Relaxed structures: Pm-3n V3Sn(110) on F-43m BAs(110)

1 cell of V3Sn(110) on 2 of BAs(110), with [001] along [001]; the film is strained by −3.0% and −3.0% in the plane and +3.7% along its normal. The learned potential PET-MAD placed the film on the substrate, for up to three pairs of terminations. DFT then relaxed up to 6 Å on each side of the interface, with the rest of the substrate held and the rest of the film rigid, and the same atoms of each slab alone.

The interface (28 As, 28 B, 8 Sn and 24 V atoms), relaxed in r2SCAN+rVV10:
88
Lattice="0 4.7805 0 -6.7606 0 0 0 0 50.4" pbc="T T F"
As -3.384 1.116 6.85
As -0.004 1.116 6.85
B -5.073 2.119 7.377
B -1.693 2.119 7.377
As -5.071 3.611 8.691
As -1.69 3.611 8.691
B -3.381 4.776 8.676
B -0.001 4.776 8.676
As -6.758 1.188 10.377
As -3.378 1.188 10.377
B -5.068 2.383 10.394
B -1.688 2.383 10.394
B -3.38 0 12.069
B 0 0 12.069
As -5.07 3.585 12.069
As -1.69 3.585 12.069
As -3.38 1.195 13.76
As 0 1.195 13.76
B -5.07 2.39 13.76
B -1.69 2.39 13.76
B -3.38 0 15.45
B 0 0 15.45
As -5.07 3.585 15.45
As -1.69 3.585 15.45
As -3.38 1.195 17.14
As 0 1.195 17.14
B -5.07 2.39 17.14
B -1.69 2.39 17.14
B -3.38 0 18.83
B 0 0 18.83
As -5.07 3.585 18.83
As -1.69 3.585 18.83
As -3.38 1.195 20.52
As 0 1.195 20.52
B -5.07 2.39 20.52
B -1.69 2.39 20.52
B -3.38 0 22.21
B 0 0 22.21
As -5.07 3.585 22.21
As -1.69 3.585 22.21
As -3.38 1.195 23.901
As 0 1.195 23.901
B -5.07 2.39 23.901
B -1.69 2.39 23.901
As -1.671 3.603 25.538
B -6.756 0.018 25.61
As -5.084 3.593 25.618
B -3.386 4.748 25.555
B -1.695 2.349 27.123
As -3.398 1.2 27.183
B -5.086 2.361 27.279
As -6.739 1.135 27.393
As -2.174 3.47 28.77
B -3.104 0.432 29.03
As -5.16 2.888 29.388
B -1.569 0.402 29.987
V -5.865 0.466 29.979
V -0.712 2.689 30.366
V -3.273 1.573 30.847
V -3.354 3.966 30.929
V -0.731 0.358 31.89
V -5.826 2.823 31.927
Sn -4.947 0.437 32.756
Sn -1.693 2.764 32.822
V -2.446 0.376 33.783
V -4.226 2.828 33.767
V -6.691 3.994 34.55
V -6.677 1.587 34.572
V -4.192 0.391 35.44
V -2.439 2.783 35.454
Sn -1.624 0.395 36.393
Sn -5.006 2.784 36.386
V -5.82 0.394 37.362
V -0.8 2.786 37.362
V -3.321 1.591 38.196
V -3.32 3.979 38.195
V -0.802 0.394 39.038
V -5.827 2.786 39.035
Sn -5.002 0.396 39.968
Sn -1.63 2.784 39.964
V -2.502 0.395 40.986
V -4.129 2.787 40.988
V -6.702 1.589 41.72
V -6.695 3.978 41.718
V -4.242 0.389 42.605
V -2.387 2.778 42.604
Sn -1.599 0.389 43.633
Sn -5.038 2.781 43.633

The strained slab of Pm-3n V3Sn(110) alone (8 Sn and 24 V atoms), relaxed in r2SCAN+rVV10:
32
Lattice="0 4.7805 0 -6.7606 0 0 0 0 26.88" pbc="T T F"
V -5.683 0.404 6.706
V -0.914 2.79 6.706
V -3.294 1.602 7.602
V -3.295 3.983 7.604
V -0.779 0.404 7.992
V -5.803 2.793 7.995
Sn -5.07 0.403 9.3
Sn -1.514 2.794 9.3
V -2.488 0.404 10.232
V -4.097 2.793 10.224
V -6.672 1.599 11.127
V -6.671 3.986 11.127
V -4.152 0.402 11.886
V -2.419 2.793 11.889
Sn -1.596 0.403 12.876
Sn -4.979 2.792 12.869
V -5.793 0.401 13.844
V -0.773 2.793 13.845
V -3.293 1.599 14.679
V -3.292 3.987 14.677
V -0.774 0.402 15.52
V -5.799 2.794 15.517
Sn -1.602 2.792 16.447
Sn -4.975 0.403 16.451
V -2.475 0.403 17.468
V -4.102 2.794 17.471
V -6.674 1.597 18.203
V -6.668 3.986 18.201
V -4.214 0.397 19.088
V -2.359 2.786 19.086
Sn -1.571 0.397 20.116
Sn -5.01 2.788 20.116
